Relaxed structures from a DFT study of CO on Se's site in free-standing monolayer 2H-WSe2

They can include metastable forms and reference structures, such as a clean host or a free molecule. Learned potentials proposed many of the starting structures, and made any amorphous part.

A slab (COSe71W36, charge +2), relaxed in r2SCAN+rVV10:
109
Lattice="19.7951 0 0 -9.8975 17.143 0 0 0 19" pbc="T T F"
Se 0.026 1.918 7.575
Se 16.471 1.905 7.624
Se 8.237 16.167 7.625
Se 3.28 1.919 7.748
Se 6.597 1.904 7.718
Se 9.897 1.908 7.708
Se 13.187 1.906 7.689
Se 1.654 4.737 7.748
Se -1.639 4.772 7.67
Se 4.949 4.76 7.717
Se 8.248 4.762 7.719
Se 11.542 4.768 7.706
Se 14.847 4.774 7.694
Se -3.302 7.618 7.712
Se 0.004 7.623 7.709
Se 3.299 7.616 7.718
Se 6.599 7.617 7.719
Se 9.904 7.621 7.713
Se 13.198 7.621 7.713
Se -4.946 10.476 7.714
Se -1.653 10.471 7.713
Se 1.646 10.476 7.711
Se 4.953 10.472 7.708
Se 8.252 10.467 7.706
Se 11.551 10.475 7.713
Se -6.6 13.33 7.713
Se -3.305 13.332 7.713
Se -0.002 13.331 7.707
Se 3.292 13.322 7.693
Se 6.596 13.323 7.689
Se 9.91 13.326 7.694
Se -8.233 16.193 7.671
Se -4.942 16.19 7.709
Se -1.651 16.185 7.711
Se 1.637 16.188 7.693
Se 4.937 16.183 7.677
W 16.521 0.014 9.304
W 19.765 0.038 9.27
W 18.164 2.81 9.269
W 14.861 2.856 9.339
W 8.256 14.297 9.339
W 9.898 0.001 9.373
W 1.583 2.818 9.427
W 4.957 2.864 9.391
W 8.251 2.853 9.383
W 11.554 2.861 9.369
W -3.278 5.694 9.362
W -0.013 5.713 9.375
W 3.31 5.716 9.391
W 6.597 5.712 9.387
W 9.899 5.719 9.381
W 13.198 5.709 9.371
W -4.949 8.572 9.383
W -1.649 8.561 9.378
W 1.649 8.574 9.381
W 4.948 8.574 9.383
W 8.254 8.568 9.381
W 11.551 8.573 9.382
W -6.597 11.426 9.383
W -3.298 11.428 9.382
W -0.005 11.43 9.378
W 3.302 11.426 9.372
W 6.605 11.431 9.369
W 9.895 11.431 9.372
W -8.254 14.313 9.363
W -4.957 14.289 9.379
W -1.65 14.279 9.378
W 1.655 14.288 9.367
W 4.943 14.281 9.351
W -6.605 17.13 9.375
W -3.297 17.14 9.381
W 3.293 17.139 9.351
C -0.127 1.83 10.445
Se 3.319 1.88 11.034
Se 9.911 1.904 11.042
Se 13.218 1.898 11.018
Se 16.541 1.898 10.984
Se -1.624 4.675 11.009
Se 14.86 4.745 11.023
Se 1.639 4.791 11.033
Se 8.254 4.76 11.05
Se 11.553 4.759 11.043
Se -3.296 7.596 11.04
Se -0.004 7.615 11.048
Se 6.6 7.624 11.05
Se 13.201 7.61 11.047
Se -1.65 10.469 11.046
Se 1.649 10.483 11.044
Se 4.956 10.486 11.042
Se 8.249 10.481 11.043
Se 11.543 10.483 11.047
Se -6.616 13.346 11.041
Se -3.304 13.335 11.046
Se 0.008 13.337 11.042
Se 3.305 13.338 11.034
Se 6.605 13.354 11.018
Se 9.891 13.352 11.024
Se -4.953 16.187 11.049
Se -1.644 16.184 11.045
Se 1.658 16.192 11.034
Se 4.978 16.206 10.994
Se 8.266 16.231 10.984
Se -8.309 16.254 11.01
Se 6.61 1.899 11.052
Se 4.952 4.762 11.066
Se 3.3 7.63 11.052
Se 9.904 7.621 11.052
Se -4.946 10.476 11.052
O 0.535 2.213 11.425

A slab (COSe71W36, charge +2), relaxed in r2SCAN+rVV10:
109
Lattice="19.7951 0 0 -9.8975 17.143 0 0 0 19" pbc="T T F"
Se 0.001 1.913 7.395
Se 3.291 1.922 7.499
Se 6.596 1.905 7.522
Se 9.898 1.908 7.529
Se 13.2 1.905 7.522
Se 16.505 1.922 7.499
Se -1.66 4.758 7.461
Se 1.661 4.758 7.461
Se 4.956 4.767 7.513
Se 8.254 4.759 7.531
Se 11.543 4.759 7.531
Se 14.84 4.767 7.512
Se -3.305 7.61 7.519
Se 0.001 7.618 7.51
Se 3.306 7.61 7.519
Se 6.599 7.616 7.524
Se 9.898 7.618 7.525
Se 13.198 7.616 7.524
Se -4.947 10.474 7.521
Se -1.648 10.475 7.515
Se 1.649 10.475 7.515
Se 4.949 10.474 7.521
Se 8.249 10.465 7.521
Se 11.547 10.465 7.521
Se -6.595 13.325 7.512
Se -3.302 13.331 7.519
Se 0.001 13.336 7.523
Se 3.303 13.331 7.519
Se 6.596 13.325 7.512
Se 9.898 13.323 7.503
Se -8.242 16.181 7.464
Se -4.946 16.194 7.513
Se -1.646 16.19 7.523
Se 1.647 16.19 7.523
Se 4.947 16.194 7.513
Se 8.243 16.181 7.464
W 0.001 0.044 9.105
W -1.576 2.876 9.114
W 1.577 2.876 9.114
W 0.001 5.669 9.149
W 6.598 -0.001 9.187
W 9.898 0.005 9.194
W 13.198 -0.001 9.187
W 4.936 2.87 9.176
W 8.241 2.851 9.196
W 11.556 2.851 9.196
W 14.86 2.871 9.176
W -3.28 5.687 9.176
W 3.281 5.687 9.176
W 6.598 5.712 9.191
W 9.898 5.722 9.198
W 13.199 5.712 9.191
W -4.949 8.57 9.19
W -1.654 8.566 9.178
W 1.655 8.565 9.178
W 4.95 8.57 9.19
W 8.247 8.564 9.194
W 11.549 8.564 9.194
W -3.295 11.424 9.186
W 0.001 11.427 9.185
W 3.296 11.424 9.186
W 6.602 11.425 9.186
W 9.898 11.429 9.182
W 13.194 11.425 9.186
W -8.254 14.296 9.163
W -4.955 14.291 9.181
W -1.656 14.283 9.189
W 1.657 14.284 9.189
W 4.956 14.291 9.181
W 8.255 14.297 9.163
W -6.635 17.141 9.155
W 6.637 17.141 9.155
C 0 1.726 10.421
Se 3.23 1.918 10.801
Se 16.566 1.918 10.801
Se -1.612 4.716 10.834
Se 1.613 4.716 10.834
Se -3.291 7.6 10.844
Se 0.001 7.585 10.826
Se 3.292 7.6 10.844
Se -6.61 13.344 10.842
Se 6.611 13.344 10.842
Se 9.898 13.344 10.836
Se -8.288 16.223 10.82
Se -4.979 16.207 10.838
Se 4.98 16.207 10.838
Se 8.29 16.223 10.82
Se 6.575 1.903 10.854
Se 9.898 1.905 10.864
Se 13.221 1.903 10.854
Se 4.938 4.759 10.852
Se 8.246 4.759 10.861
Se 11.55 4.759 10.861
Se 14.858 4.759 10.852
Se 6.593 7.616 10.861
Se 9.898 7.622 10.868
Se 13.204 7.616 10.861
Se -4.947 10.477 10.855
Se -1.645 10.466 10.852
Se 1.646 10.466 10.851
Se 4.949 10.477 10.855
Se 8.251 10.477 10.855
Se 11.545 10.477 10.855
Se -3.308 13.334 10.852
Se 0.001 13.333 10.854
Se 3.31 13.334 10.852
Se -1.653 16.188 10.858
Se 1.654 16.188 10.858
O 0.001 1.888 11.605

A slab (COSe71W36, charge +2), relaxed in r2SCAN+rVV10:
109
Lattice="19.7951 0 0 -9.8975 17.143 0 0 0 19" pbc="T T F"
Se 0.043 1.879 7.793
Se 3.306 1.913 7.848
Se 6.603 1.905 7.827
Se 9.89 1.902 7.814
Se 13.173 1.894 7.806
Se 16.449 1.862 7.777
Se -1.636 4.823 7.777
Se 8.234 4.77 7.83
Se 11.528 4.768 7.806
Se 14.831 4.771 7.79
Se -3.302 7.645 7.806
Se 0.02 7.632 7.841
Se 9.881 7.628 7.828
Se 13.182 7.632 7.805
Se -4.951 10.484 7.813
Se -1.638 10.479 7.827
Se 11.533 10.484 7.83
Se -6.597 13.328 7.826
Se -3.291 13.331 7.821
Se 0.014 13.325 7.834
Se -8.252 16.179 7.848
Se -4.943 16.187 7.824
Se -1.643 16.185 7.821
Se 1.653 16.179 7.827
Se 4.947 16.166 7.842
Se 1.654 4.716 7.895
Se 4.936 4.766 7.859
Se 3.302 7.6 7.873
Se 6.59 7.622 7.854
Se 1.666 10.469 7.855
Se 4.956 10.472 7.866
Se 8.241 10.482 7.854
Se 3.313 13.323 7.855
Se 6.616 13.34 7.873
Se 9.887 13.342 7.859
Se 8.29 16.209 7.895
W 18.07 2.9 9.422
W 9.901 0 9.487
W 13.195 0.001 9.492
W 16.483 0.007 9.503
W 4.976 2.855 9.515
W 8.253 2.859 9.49
W 11.538 2.862 9.474
W 14.827 2.861 9.458
W -0.013 5.722 9.502
W 3.293 5.695 9.55
W 6.596 5.713 9.517
W 9.893 5.718 9.488
W 13.187 5.72 9.464
W 16.482 5.729 9.457
W -1.651 8.572 9.491
W 1.654 8.565 9.527
W 4.95 8.565 9.533
W 8.247 8.572 9.514
W 11.541 8.573 9.488
W 14.837 8.576 9.474
W -3.298 11.425 9.487
W 0.005 11.425 9.506
W 3.306 11.424 9.528
W 6.604 11.43 9.533
W 9.897 11.431 9.517
W 13.197 11.423 9.49
W -8.233 14.263 9.515
W -4.942 14.28 9.49
W -1.643 14.282 9.491
W 1.655 14.283 9.506
W 4.956 14.285 9.527
W 8.261 14.3 9.55
W -6.587 17.136 9.501
W -3.291 17.139 9.49
W 0.078 0.019 9.556
W 1.671 2.779 9.556
C -0.401 2.135 10.556
Se 13.186 1.917 11.142
Se 16.453 1.923 11.137
Se -1.687 4.79 11.137
Se 11.549 4.765 11.142
Se 14.832 4.77 11.125
Se -3.316 7.622 11.141
Se 13.194 7.615 11.142
O 0.488 1.623 11.223
Se 3.375 1.881 11.184
Se 6.632 1.892 11.166
Se 9.905 1.907 11.151
Se 1.614 4.719 11.19
Se 4.965 4.751 11.197
Se 8.26 4.758 11.165
Se -0.014 7.623 11.176
Se 3.297 7.612 11.202
Se 6.607 7.614 11.19
Se 9.905 7.615 11.165
Se -4.947 10.468 11.151
Se -1.656 10.474 11.162
Se 1.646 10.477 11.187
Se 4.952 10.474 11.199
Se 8.256 10.471 11.19
Se 11.556 10.467 11.165
Se -6.571 13.31 11.166
Se -3.291 13.327 11.155
Se -0.001 13.333 11.168
Se 3.296 13.336 11.188
Se 6.603 13.338 11.202
Se 9.915 13.325 11.197
Se -8.19 16.136 11.183
Se -4.929 16.179 11.162
Se -1.64 16.186 11.156
Se 1.648 16.197 11.162
Se 4.938 16.201 11.177
Se 8.267 16.242 11.191

A slab (COSe71W36), relaxed in r2SCAN+rVV10:
109
Lattice="19.7951 0 0 -9.8975 17.143 0 0 0 19" pbc="T T F"
Se 0.021 1.916 7.592
Se 6.601 1.9 7.738
Se 9.896 1.904 7.731
Se 13.188 1.904 7.71
Se 16.472 1.894 7.653
Se -1.639 4.786 7.685
Se 4.941 4.756 7.743
Se 8.246 4.763 7.739
Se 11.547 4.764 7.729
Se 14.849 4.768 7.715
Se -3.299 7.619 7.732
Se 0.002 7.625 7.731
Se 3.298 7.622 7.738
Se 6.599 7.615 7.739
Se 9.9 7.619 7.736
Se 13.199 7.622 7.734
Se -4.95 10.475 7.739
Se -1.653 10.475 7.736
Se 1.646 10.475 7.735
Se 4.948 10.473 7.731
Se 8.25 10.473 7.729
Se 11.551 10.475 7.734
Se -6.597 13.332 7.732
Se -3.301 13.329 7.736
Se -0.006 13.329 7.732
Se 3.291 13.326 7.721
Se 6.594 13.324 7.709
Se 9.905 13.331 7.714
Se -8.221 16.187 7.684
Se -4.942 16.188 7.731
Se -1.651 16.187 7.735
Se 1.64 16.186 7.722
Se 4.929 16.178 7.693
Se 8.225 16.173 7.652
Se 3.278 1.922 7.769
Se 1.655 4.734 7.769
W -0.012 0.029 9.286
W -1.628 2.831 9.288
W 6.596 17.141 9.33
W 1.576 2.815 9.447
W 14.855 2.85 9.358
W 4.963 2.852 9.41
W 8.251 2.856 9.401
W 11.553 2.855 9.389
W -3.282 5.696 9.38
W -0.011 5.713 9.389
W 3.303 5.728 9.41
W 6.595 5.711 9.406
W 9.9 5.714 9.4
W 13.202 5.711 9.391
W -4.946 8.567 9.401
W -1.65 8.568 9.398
W 1.647 8.573 9.402
W 4.95 8.574 9.401
W 8.25 8.573 9.4
W 11.549 8.572 9.401
W -6.6 11.432 9.401
W -3.301 11.427 9.403
W -0.003 11.427 9.4
W 3.299 11.429 9.395
W 6.6 11.433 9.389
W 9.899 11.434 9.39
W -8.255 14.309 9.379
W -4.951 14.286 9.398
W -1.652 14.283 9.4
W 1.648 14.284 9.391
W 4.948 14.286 9.373
W 8.247 14.295 9.358
W -6.604 17.133 9.389
W -3.299 17.139 9.402
W 0.001 17.141 9.395
W 3.3 17.141 9.373
C -0.163 1.806 10.426
Se 3.315 1.886 11.046
Se 13.219 1.9 11.04
Se 16.546 1.897 10.995
Se -1.624 4.683 11.028
Se 14.861 4.742 11.04
Se 1.643 4.784 11.047
Se 6.606 13.353 11.04
Se 9.888 13.355 11.039
Se 4.967 16.2 11.024
Se 8.267 16.236 10.995
Se -8.304 16.252 11.027
Se 6.612 1.896 11.071
Se 9.909 1.903 11.06
Se 4.945 4.759 11.076
Se 8.252 4.761 11.066
Se 11.557 4.757 11.058
Se -3.292 7.594 11.058
Se -0.006 7.612 11.063
Se 3.3 7.634 11.071
Se 6.6 7.622 11.066
Se 9.9 7.62 11.065
Se 13.201 7.611 11.063
Se -4.952 10.474 11.067
Se -1.651 10.472 11.066
Se 1.65 10.48 11.064
Se 4.954 10.485 11.06
Se 8.249 10.486 11.058
Se 11.543 10.482 11.063
Se -3.304 13.333 11.066
Se 0.002 13.334 11.063
Se 3.306 13.34 11.052
Se -6.616 13.351 11.057
Se -4.957 16.187 11.063
Se -1.645 16.187 11.065
Se 1.66 16.192 11.052
O 0.526 2.203 11.408

A slab (COSe71W36, net moment 2 μB), relaxed in r2SCAN+rVV10:
109
Lattice="19.7951 0 0 -9.8975 17.143 0 0 0 19" pbc="T T F"
Se 0 1.904 7.405
Se 3.305 1.906 7.496
Se 6.6 1.907 7.541
Se 13.197 1.907 7.542
Se 16.491 1.906 7.497
Se -1.653 4.766 7.497
Se 1.654 4.766 7.496
Se 4.952 4.763 7.534
Se 14.845 4.763 7.535
Se -3.301 7.618 7.542
Se 0.001 7.624 7.53
Se 3.302 7.618 7.542
Se -1.65 10.477 7.547
Se 1.651 10.477 7.547
Se -6.599 13.331 7.541
Se -3.298 13.332 7.547
Se 0.001 13.333 7.549
Se 3.3 13.332 7.547
Se 6.601 13.331 7.542
Se 9.898 13.33 7.534
Se -8.246 16.185 7.496
Se -4.944 16.188 7.53
Se -1.648 16.191 7.546
Se 1.649 16.191 7.547
Se 4.945 16.188 7.531
Se 8.247 16.184 7.496
Se 9.898 1.906 7.551
Se 8.25 4.762 7.552
Se 11.547 4.762 7.552
Se 6.6 7.619 7.552
Se 9.898 7.619 7.555
Se 13.196 7.619 7.552
Se -4.949 10.475 7.551
Se 4.951 10.475 7.551
Se 8.248 10.474 7.552
Se 11.548 10.474 7.552
W 0 0.052 9.126
W -1.604 2.831 9.126
W 1.605 2.83 9.126
W 3.284 0.009 9.172
W 6.592 0.001 9.204
W 9.898 0.001 9.213
W 13.204 0.001 9.204
W 16.512 0.008 9.172
W 4.931 2.856 9.192
W 8.244 2.856 9.214
W 11.552 2.856 9.214
W 14.865 2.856 9.193
W -3.289 5.698 9.193
W 0.001 5.696 9.172
W 3.29 5.698 9.192
W 6.594 5.711 9.212
W 9.898 5.714 9.219
W 13.203 5.711 9.212
W -4.945 8.568 9.214
W -1.647 8.564 9.204
W 1.648 8.564 9.204
W 4.947 8.568 9.214
W 8.248 8.571 9.219
W 11.548 8.571 9.219
W -6.599 11.432 9.214
W -3.299 11.428 9.213
W 0.001 11.427 9.212
W 3.301 11.428 9.214
W 6.6 11.432 9.214
W 9.898 11.434 9.212
W -8.256 14.301 9.192
W -4.953 14.29 9.204
W -1.65 14.286 9.212
W 1.652 14.286 9.212
W 4.954 14.29 9.204
W 8.257 14.301 9.192
C 0 1.904 10.379
Se 3.235 1.908 10.831
Se 16.561 1.908 10.832
Se -1.62 4.704 10.832
Se 1.621 4.703 10.832
Se -8.283 16.244 10.831
Se 8.284 16.244 10.832
Se 6.577 1.906 10.867
Se 9.898 1.905 10.878
Se 13.22 1.906 10.868
Se 4.932 4.751 10.866
Se 8.242 4.759 10.88
Se 11.554 4.759 10.88
Se 14.864 4.752 10.866
Se -3.289 7.599 10.868
Se 0.001 7.59 10.858
Se 3.29 7.599 10.868
Se 6.594 7.615 10.88
Se 9.898 7.619 10.885
Se 13.203 7.615 10.88
Se -4.948 10.476 10.878
Se -1.648 10.468 10.874
Se 1.649 10.468 10.875
Se 4.95 10.476 10.879
Se 8.249 10.482 10.88
Se 11.547 10.482 10.88
Se -3.305 13.338 10.874
Se 0 13.333 10.877
Se 3.306 13.338 10.875
Se -6.61 13.352 10.867
Se 6.611 13.352 10.868
Se 9.898 13.353 10.866
Se -4.973 16.205 10.857
Se -1.657 16.194 10.874
Se 1.658 16.194 10.874
Se 4.974 16.205 10.858
O -0.001 1.905 11.595

A slab (COSe71W36), relaxed in r2SCAN+rVV10:
109
Lattice="19.7951 0 0 -9.8975 17.143 0 0 0 19" pbc="T T F"
Se 0.001 1.905 7.389
Se 3.275 1.921 7.523
Se 6.595 1.906 7.537
Se 9.898 1.907 7.55
Se 13.201 1.906 7.536
Se 16.522 1.921 7.523
Se -1.662 4.766 7.46
Se 1.663 4.766 7.46
Se 4.95 4.759 7.53
Se 8.248 4.758 7.548
Se 11.548 4.758 7.547
Se 14.847 4.759 7.53
Se -3.304 7.615 7.525
Se 0.001 7.63 7.507
Se 3.305 7.615 7.526
Se 6.6 7.614 7.537
Se 9.898 7.612 7.542
Se 13.196 7.614 7.537
Se -4.948 10.474 7.532
Se -1.651 10.483 7.525
Se 1.652 10.483 7.525
Se 4.949 10.474 7.532
Se 8.247 10.469 7.532
Se 11.55 10.469 7.531
Se -6.593 13.33 7.524
Se -3.298 13.338 7.533
Se 0.001 13.341 7.536
Se 3.299 13.338 7.533
Se 6.595 13.33 7.524
Se 9.898 13.323 7.507
Se -8.221 16.18 7.473
Se -4.942 16.196 7.524
Se -1.649 16.197 7.544
Se 1.65 16.197 7.544
Se 4.943 16.196 7.523
Se 8.223 16.18 7.473
W 0.001 0.026 9.103
W -1.53 2.908 9.12
W 1.532 2.908 9.12
W 0.001 5.685 9.14
W 6.589 0.006 9.203
W 9.898 0.002 9.211
W 13.208 0.006 9.202
W 4.936 2.859 9.189
W 8.24 2.853 9.212
W 11.556 2.853 9.212
W 14.861 2.859 9.189
W -3.277 5.696 9.182
W 3.278 5.696 9.183
W 6.591 5.713 9.204
W 9.898 5.712 9.211
W 13.206 5.712 9.204
W -4.946 8.567 9.197
W -1.65 8.57 9.181
W 1.652 8.571 9.181
W 4.948 8.567 9.197
W 8.248 8.569 9.203
W 11.549 8.569 9.203
W -6.598 11.429 9.194
W -3.299 11.43 9.195
W 0.001 11.429 9.193
W 3.301 11.43 9.195
W 6.599 11.429 9.194
W 9.898 11.43 9.189
W -4.951 14.294 9.192
W -1.651 14.288 9.203
W 1.653 14.288 9.202
W 4.953 14.294 9.192
W 8.262 14.294 9.169
W 11.535 14.294 9.169
W -6.62 17.133 9.168
W 6.622 17.133 9.168
C 0.002 1.673 10.412
Se 3.202 1.926 10.798
Se 16.594 1.926 10.797
Se -1.596 4.728 10.841
Se 1.598 4.727 10.841
Se -3.285 7.604 10.849
Se 0.001 7.591 10.825
Se 3.286 7.604 10.849
Se -6.613 13.348 10.847
Se 6.615 13.348 10.847
Se 9.898 13.344 10.844
Se -8.288 16.222 10.821
Se 8.29 16.222 10.821
Se 6.572 1.906 10.871
Se 9.898 1.906 10.876
Se 13.225 1.906 10.87
Se 4.927 4.754 10.858
Se 8.241 4.761 10.873
Se 11.556 4.761 10.873
Se 14.87 4.753 10.858
Se 6.593 7.618 10.868
Se 9.898 7.62 10.871
Se 13.204 7.618 10.868
Se -4.948 10.476 10.86
Se -1.648 10.469 10.854
Se 1.649 10.469 10.854
Se 4.949 10.476 10.86
Se 8.25 10.482 10.86
Se 11.547 10.482 10.86
Se -3.307 13.336 10.862
Se 0.001 13.331 10.864
Se 3.309 13.337 10.861
Se -4.976 16.203 10.855
Se -1.657 16.192 10.869
Se 1.659 16.192 10.869
Se 4.977 16.203 10.854
O 0 1.813 11.611

A slab (COSe71W36), relaxed in r2SCAN+rVV10:
109
Lattice="19.7951 0 0 -9.8975 17.143 0 0 0 19" pbc="T T F"
Se -0.033 1.933 7.337
Se 16.526 1.921 7.273
Se 3.317 1.898 7.436
Se 13.196 1.914 7.444
Se -8.241 16.182 7.426
Se 4.956 16.18 7.432
Se 8.219 16.188 7.409
Se 6.603 1.906 7.491
Se 9.9 1.908 7.489
Se -1.635 4.702 7.548
Se 14.839 4.743 7.458
Se 1.638 4.777 7.482
Se 4.946 4.768 7.497
Se 8.246 4.765 7.507
Se 11.542 4.768 7.492
Se -3.297 7.614 7.493
Se -0.002 7.616 7.505
Se 3.298 7.617 7.516
Se 6.596 7.621 7.518
Se 9.894 7.621 7.514
Se 13.195 7.612 7.506
Se -4.951 10.47 7.507
Se -1.648 10.468 7.513
Se 1.653 10.47 7.516
Se 4.949 10.472 7.514
Se 8.245 10.474 7.511
Se 11.543 10.473 7.509
Se -6.6 13.327 7.488
Se -3.296 13.324 7.499
Se 0.002 13.324 7.501
Se 3.303 13.328 7.495
Se 6.595 13.325 7.483
Se 9.889 13.334 7.482
Se -4.938 16.18 7.472
Se -1.646 16.186 7.492
Se 1.646 16.183 7.473
W -0.017 0.063 9.034
W 16.49 0.096 9.033
W 3.289 0.001 9.109
W 9.908 0.001 9.149
W 13.219 0.005 9.107
W 1.609 2.813 9.072
W 14.924 2.798 9.051
W 4.934 2.853 9.142
W 11.567 2.856 9.142
W 16.484 5.694 9.133
W -8.259 14.306 9.13
W 4.962 14.307 9.139
W 8.236 14.323 9.125
W -3.302 17.14 9.15
W 18.111 2.708 9.161
W 8.252 2.853 9.162
W 0.003 5.712 9.175
W 3.288 5.696 9.164
W 6.593 5.709 9.174
W 9.9 5.711 9.171
W 13.208 5.688 9.154
W -1.65 8.556 9.173
W 1.645 8.562 9.18
W 4.945 8.569 9.183
W 8.248 8.573 9.181
W 11.549 8.566 9.175
W 14.848 8.559 9.168
W -3.302 11.424 9.17
W 0.002 11.426 9.174
W 3.304 11.435 9.174
W 6.599 11.439 9.171
W 9.893 11.442 9.166
W 13.192 11.432 9.167
W -4.954 14.287 9.151
W -1.647 14.284 9.161
W 1.658 14.29 9.154
C 0.087 1.861 10.132
O 16.455 1.878 10.061
Se 8.234 16.319 10.735
Se 3.235 1.895 10.776
Se 6.583 1.9 10.815
Se 9.921 1.902 10.816
Se 13.282 1.901 10.766
Se 1.62 4.677 10.806
Se 4.935 4.741 10.827
Se 11.563 4.744 10.822
Se 14.882 4.665 10.786
Se -1.67 4.758 10.814
Se 8.249 4.752 10.834
Se -3.304 7.587 10.827
Se -0.002 7.608 10.849
Se 3.292 7.596 10.841
Se 6.596 7.613 10.844
Se 9.901 7.614 10.842
Se 13.206 7.591 10.829
Se -4.955 10.471 10.831
Se -1.653 10.469 10.835
Se 1.654 10.478 10.839
Se 4.952 10.486 10.842
Se 8.249 10.492 10.838
Se 11.543 10.485 10.833
Se -3.306 13.339 10.825
Se 0.008 13.342 10.827
Se -6.618 13.357 10.814
Se 3.319 13.362 10.821
Se 6.61 13.376 10.812
Se 9.883 13.382 10.803
Se -4.974 16.201 10.801
Se -1.646 16.197 10.816
Se 1.683 16.208 10.801
Se -8.308 16.256 10.756
Se 5.01 16.268 10.764
Se -0.758 2.254 11.727

A slab (COSe71W36, charge +1, net moment 1 μB), relaxed in r2SCAN+rVV10:
109
Lattice="19.7951 0 0 -9.8975 17.143 0 0 0 19" pbc="T T F"
Se 0.021 1.916 7.579
Se 16.473 1.901 7.629
Se 8.234 16.171 7.629
Se 3.279 1.922 7.747
Se 6.598 1.903 7.717
Se 9.896 1.907 7.707
Se 13.188 1.907 7.688
Se 1.655 4.735 7.747
Se -1.641 4.775 7.671
Se 4.945 4.759 7.717
Se 8.247 4.764 7.717
Se 11.545 4.766 7.706
Se 14.847 4.771 7.694
Se -3.301 7.618 7.71
Se 0.001 7.623 7.707
Se 3.298 7.619 7.717
Se 6.6 7.616 7.717
Se 9.901 7.62 7.712
Se 13.198 7.622 7.711
Se -4.95 10.475 7.714
Se -1.654 10.473 7.712
Se 1.646 10.475 7.71
Se 4.95 10.473 7.707
Se 8.251 10.471 7.706
Se 11.551 10.475 7.712
Se -6.6 13.332 7.71
Se -3.304 13.331 7.712
Se -0.005 13.33 7.706
Se 3.292 13.325 7.695
Se 6.597 13.324 7.688
Se 9.906 13.328 7.694
Se -8.232 16.191 7.671
Se -4.945 16.189 7.708
Se -1.652 16.188 7.71
Se 1.639 16.188 7.695
Se 4.935 16.182 7.675
W 16.511 0.008 9.308
W 19.768 0.033 9.273
W 18.16 2.817 9.273
W 14.859 2.854 9.339
W 8.252 14.298 9.34
W 9.898 0 9.37
W 13.194 -0.001 9.35
W 1.583 2.818 9.426
W 4.958 2.861 9.389
W 8.252 2.856 9.379
W 11.552 2.858 9.367
W -3.284 5.696 9.361
W -0.01 5.713 9.371
W 3.308 5.719 9.389
W 6.595 5.712 9.385
W 9.9 5.717 9.378
W 13.2 5.711 9.369
W -4.947 8.569 9.38
W -1.651 8.565 9.376
W 1.646 8.572 9.379
W 4.95 8.574 9.379
W 8.252 8.571 9.378
W 11.549 8.572 9.379
W -6.599 11.43 9.38
W -3.301 11.427 9.379
W -0.003 11.428 9.375
W 3.3 11.428 9.37
W 6.602 11.431 9.367
W 9.897 11.432 9.369
W -8.255 14.307 9.361
W -4.955 14.287 9.376
W -1.651 14.283 9.375
W 1.651 14.286 9.365
W 4.947 14.283 9.35
W -6.604 17.134 9.372
W -3.3 17.138 9.379
C -0.138 1.825 10.439
Se 3.319 1.883 11.031
Se 6.611 1.898 11.048
Se 9.909 1.903 11.039
Se 13.217 1.901 11.017
Se 16.54 1.897 10.984
Se -1.627 4.683 11.007
Se 14.858 4.745 11.022
Se 1.641 4.789 11.03
Se 8.253 4.761 11.046
Se 11.554 4.758 11.038
Se -3.295 7.597 11.037
Se -0.007 7.615 11.044
Se 3.3 7.633 11.047
Se 6.601 7.623 11.046
Se 9.901 7.62 11.047
Se 13.2 7.612 11.043
Se -4.95 10.475 11.046
Se -1.651 10.472 11.042
Se 1.649 10.481 11.041
Se 4.954 10.486 11.039
Se 8.249 10.483 11.038
Se 11.543 10.481 11.043
Se -6.615 13.347 11.038
Se -3.303 13.334 11.042
Se 0.004 13.335 11.038
Se 3.305 13.34 11.029
Se 6.605 13.352 11.017
Se 9.889 13.351 11.022
Se -8.304 16.249 11.007
Se -4.955 16.186 11.044
Se -1.645 16.187 11.041
Se 1.659 16.192 11.029
Se 4.972 16.203 10.997
Se 8.263 16.232 10.984
Se 4.95 4.762 11.062
O 0.524 2.207 11.421
